Relaxed surfaces of La2Ni4CuGe3 (P4mm)

Miller indices refer to the conventional cell with roughly a = 4.2 Å, c = 9.8 Å. A slab's termination, or an adsorbate's site, needn't be the most stable one. Unless it was free, the lattice is the bulk crystal's, which may come from another functional.

A (001) slab (2 Cu, 6 Ge, 4 La and 8 Ni atoms, net moment 0.8 μB), relaxed in r2SCAN with the first 10 atoms held:
20
Lattice="4.1549 0 0 0 4.1549 0 0 0 34.0158" pbc="T T F"
La 2.077 2.077 12.656
Ge 0 0 14.024
Ni 2.077 0 15.183
Ni 0 2.077 15.183
Ge 2.077 2.077 16.314
La 0 0 17.702
Ge 2.077 2.077 19.041
Ni 2.077 0 20.113
Ni 0 2.077 20.113
Cu 0 0 21.401
La 0 0 8.158
Ge 2.077 2.077 9.105
Ni 2.077 0 10.24
Ni 0 2.077 10.24
Cu 0 0 11.541
La 2.077 2.077 22.469
Ge 0 0 23.929
Ni 2.077 0 25.047
Ni 0 2.077 25.047
Ge 2.077 2.077 26.06

A (001) slab (4 Cu, 12 Ge, 8 La and 16 Ni atoms, net moment 1.9 μB), relaxed in r2SCAN with the first 22 atoms held:
40
Lattice="5.8759 0 0 0 5.8759 0 0 0 35.4033" pbc="T T F"
La 2.938 0 12.656
La 0 2.938 12.656
Ge 0 0 14.024
Ge 2.938 2.938 14.024
Ni 1.469 1.469 15.183
Ni 4.407 1.469 15.183
Ni 1.469 4.407 15.183
Ni 4.407 4.407 15.183
Ge 2.938 0 16.314
Ge 0 2.938 16.314
La 0 0 17.702
La 2.938 2.938 17.702
Ge 2.938 0 19.041
Ge 0 2.938 19.041
Ni 1.469 1.469 20.113
Ni 4.407 1.469 20.113
Ni 1.469 4.407 20.113
Ni 4.407 4.407 20.113
Cu 0 0 21.401
Cu 2.938 2.938 21.401
La 2.938 0 22.538
La 0 2.938 22.538
La 0 0 8.266
Ge 2.938 0 9.164
Ge 0 2.938 9.164
Ni 1.606 1.606 10.218
Ni 4.27 1.606 10.218
Ni 1.606 4.27 10.218
Ni 4.27 4.27 10.218
Cu 0 0 11.34
Cu 2.938 2.938 11.657
Ge 0 0 23.86
Ge 2.938 2.938 23.937
Ni 1.449 1.449 25.065
Ni 4.427 1.449 25.065
Ni 1.449 4.427 25.065
Ni 4.427 4.427 25.065
Ge 2.938 0 26.212
Ge 0 2.938 26.212
La 2.938 2.938 27.201

A (103) slab (4 Cu, 12 Ge, 8 La and 16 Ni atoms, net moment 1 μB), relaxed in r2SCAN with the first 20 atoms held:
40
Lattice="4.1549 0 0 0 15.9064 0 0 0 24.683" pbc="T T F"
Ni 0 6.224 10.41
Ni 2.077 14.17 10.401
Ge 0 3.876 10.792
Ge 2.077 11.876 10.852
La 2.077 1.398 11.011
La 0 9.416 11.093
Ge 2.077 6.926 11.296
Cu 0 14.97 11.411
Ni 2.077 4.596 11.701
Ni 0 12.542 11.692
Ni 0 2.968 12.991
Ni 2.077 10.914 12.982
Ge 0 0.62 13.373
Ge 2.077 8.62 13.433
La 2.077 14.048 13.592
La 0 6.16 13.674
Ge 2.077 3.67 13.877
Cu 0 11.714 13.992
Ni 2.077 1.34 14.282
Ni 0 9.286 14.273
Ge 0 7.066 8.243
Ge 2.077 15.049 8.235
Ni 2.077 1.401 8.336
Ni 0 9.35 8.348
La 2.077 4.731 8.531
Ge 2.077 10.313 8.569
La 0 12.758 8.579
Cu 0 2.372 8.853
Ni 0 15.826 9.048
Ni 2.077 7.911 9.058
Ni 2.077 7.548 15.582
Ni 0 15.548 15.61
La 2.077 10.684 16.048
Ge 0 13.17 16.024
La 0 2.85 16.166
Ge 2.077 5.199 16.289
Ni 0 6.181 16.334
Ge 2.077 0.459 16.426
Ni 2.077 14.084 16.373
Cu 0 8.479 16.459

A (102) slab (4 Cu, 12 Ge, 8 La and 16 Ni atoms, net moment 0.7 μB), relaxed in r2SCAN with the first 14 atoms held:
40
Lattice="4.1549 0 0 0 12.9112 0 0 0 28.3672" pbc="T T F"
Ge 2.077 9.951 11.9
Ni 0 4.325 12.597
La 0 7.589 12.628
Ni 0 10.772 12.59
Ge 2.077 5.191 13.325
Ge 0 2.101 13.441
Ni 2.077 2.988 14.187
Ni 2.077 9.435 14.18
La 2.077 12.628 14.151
Cu 0 10.421 15.009
Ge 2.077 7.277 15.08
Ni 0 1.651 15.777
La 0 4.915 15.808
Ni 0 8.098 15.77
Ni 2.077 1.882 8.377
Ge 2.077 12.584 8.741
Cu 0 2.998 8.775
Ni 0 0.649 9.291
La 0 10.407 9.478
Ge 2.077 8.026 9.95
Ni 0 7.053 9.958
Ge 0 4.807 10.304
Ni 2.077 5.782 10.939
La 2.077 2.415 11.021
Ni 2.077 12.084 11.034
Cu 0 0.185 11.751
Ge 2.077 2.608 16.512
Ge 0 12.341 16.68
Ni 2.077 0.404 17.145
La 2.077 9.962 17.296
Ni 2.077 6.653 17.398
Cu 0 7.796 18.122
Ge 2.077 4.417 18.497
Ni 0 5.499 18.602
La 0 2.071 18.905
Ni 0 11.697 19.076
Ge 2.077 12.71 19.479
Ge 0 9.481 19.965
Ni 2.077 10.464 20.022
La 2.077 7.096 20.135

A (112) slab (5 Cu, 15 Ge, 10 La and 20 Ni atoms, net moment 2.8 μB), relaxed in r2SCAN with the first 14 atoms held:
50
Lattice="5.8759 0 0 0 11.4966 0 0 0 27.1344" pbc="T T F"
Ge 2.938 0.857 11.7
Ge 2.938 6.671 11.739
Ge 0 2.826 12.87
Cu 0 8.7 12.945
Ni 1.469 6.842 13.549
Ni 4.407 6.842 13.549
La 2.938 9.677 13.526
Ni 1.469 1.103 13.555
Ni 4.407 1.103 13.555
La 2.938 4.019 13.58
Ge 0 10.853 14.225
Ge 0 5.169 14.264
Ge 2.938 1.324 15.396
Cu 2.938 7.198 15.47
Ge 0 5.821 7.792
Cu 0 11.339 8.159
La 2.938 7.014 8.391
La 2.938 1.264 8.531
Ni 1.72 9.709 8.733
Ni 4.156 9.709 8.733
Ni 1.24 4.111 8.787
Ni 4.636 4.111 8.787
Ge 0 2.157 9.136
Ge 0 8.159 9.06
Ge 2.938 4.301 10.329
Cu 2.938 10.254 10.6
Ni 1.454 2.557 10.998
Ni 4.422 2.557 10.998
Ni 1.444 8.303 10.97
Ni 4.432 8.303 10.97
La 0 11.117 11.033
La 0 5.551 11.071
La 0 8.161 15.966
La 0 2.495 16.053
Ni 1.454 5.363 16.117
Ni 4.421 5.363 16.117
Ni 1.481 11.108 16.096
Ni 4.395 11.108 16.096
Ge 2.938 3.647 16.797
Ge 2.938 9.334 16.751
Ge 0 11.495 17.94
Cu 0 5.819 18.05
Ni 1.231 3.816 18.293
Ni 4.645 3.816 18.293
Ni 1.277 9.591 18.315
Ni 4.599 9.591 18.315
La 2.938 6.618 18.587
La 2.938 0.945 18.69
Ge 0 7.887 19.181
Ge 0 2.17 19.385
